Relaxed surfaces of Sr3AgSn3 (C2/m)

Miller indices refer to the conventional cell with roughly a = 11.9 Å, b = 5.0 Å, c = 16.1 Å, beta = 110.2°. A slab's termination, or an adsorbate's site, needn't be the most stable one. Unless it was free, the lattice is the bulk crystal's, which may come from another functional.

A (20-1) slab (4 Ag, 12 Sn and 12 Sr atoms), relaxed in r2SCAN:
28
Lattice="4.9587 0 0 2.4794 15.0683 0 0 0 24.8084" pbc="T T F"
Sr 2.479 9.269 7.749
Sr 2.479 13.9 7.757
Sr 4.959 3.627 7.984
Sn 4.959 7.016 8.031
Sn 2.479 1.198 8.424
Sn 4.959 11.589 8.451
Ag 2.479 5.965 8.958
Ag 4.959 9.199 10.096
Sn 4.959 13.944 10.242
Sn 2.479 3.428 10.377
Sr 2.479 11.633 10.95
Sr 4.959 1.134 11.061
Sn 2.479 8.169 11.099
Sr 4.959 5.705 11.269
Sr 4.959 9.238 13.54
Sn 2.479 6.774 13.709
Sr 4.959 13.808 13.747
Sr 2.479 3.31 13.858
Sn 2.479 11.515 14.431
Sn 4.959 0.998 14.567
Ag 4.959 5.744 14.712
Ag 2.479 8.977 15.85
Sn 4.959 3.354 16.357
Sn 2.479 13.745 16.385
Sn 4.959 7.926 16.778
Sr 4.959 11.316 16.824
Sr 2.479 1.042 17.051
Sr 2.479 5.674 17.059

A (001) slab (2 Ag, 6 Sn and 6 Sr atoms), relaxed in r2SCAN with the first 4 atoms held:
14
Lattice="4.9587 0 0 2.4794 5.9378 0 0 0 28.1623" pbc="T T F"
Sn 4.959 1.17 13.422
Sr 4.959 4.639 13.47
Sr 2.479 1.928 15.739
Sn 2.479 5.351 15.796
Sr 2.479 4.376 7.768
Sn 4.959 2.001 8.295
Ag 2.479 0.746 8.363
Sn 4.959 4.404 10.056
Ag 2.479 5.435 11.098
Sr 2.479 2.004 11.172
Sn 4.959 1.206 18.116
Sr 4.959 4.623 18.169
Sn 2.479 5.479 20.483
Sr 2.479 1.94 20.559

A (10-1) slab (4 Ag, 12 Sn and 12 Sr atoms), relaxed in r2SCAN with the first 10 atoms held:
28
Lattice="4.9587 0 0 0 16.3126 0 0 0 25.1558" pbc="T T F"
Sn 2.479 4.773 10.788
Ag 0 3.483 11.39
Sr 0 6.999 11.597
Sr 2.479 14.529 11.783
Sn 0 0.647 11.972
Sn 2.479 8.833 13.184
Sr 0 11.264 13.373
Sr 2.479 2.481 13.559
Ag 2.479 5.997 13.766
Sn 0 4.707 14.368
Sn 0 11.159 7.764
Sr 2.479 13.568 7.829
Sr 0 4.994 8.307
Ag 0 8.457 8.624
Sn 2.479 7.05 8.782
Sn 0 15.506 9.345
Sr 2.479 1.498 9.761
Sr 2.479 10.241 9.969
Sn 0 12.695 10.235
Sn 2.479 13.097 14.921
Sr 0 15.551 15.187
Sr 0 7.983 15.395
Sn 2.479 10.287 15.811
Sn 0 2.43 16.374
Ag 2.479 1.023 16.532
Sr 2.479 4.486 16.849
Sr 0 12.225 17.327
Sn 2.479 14.634 17.392
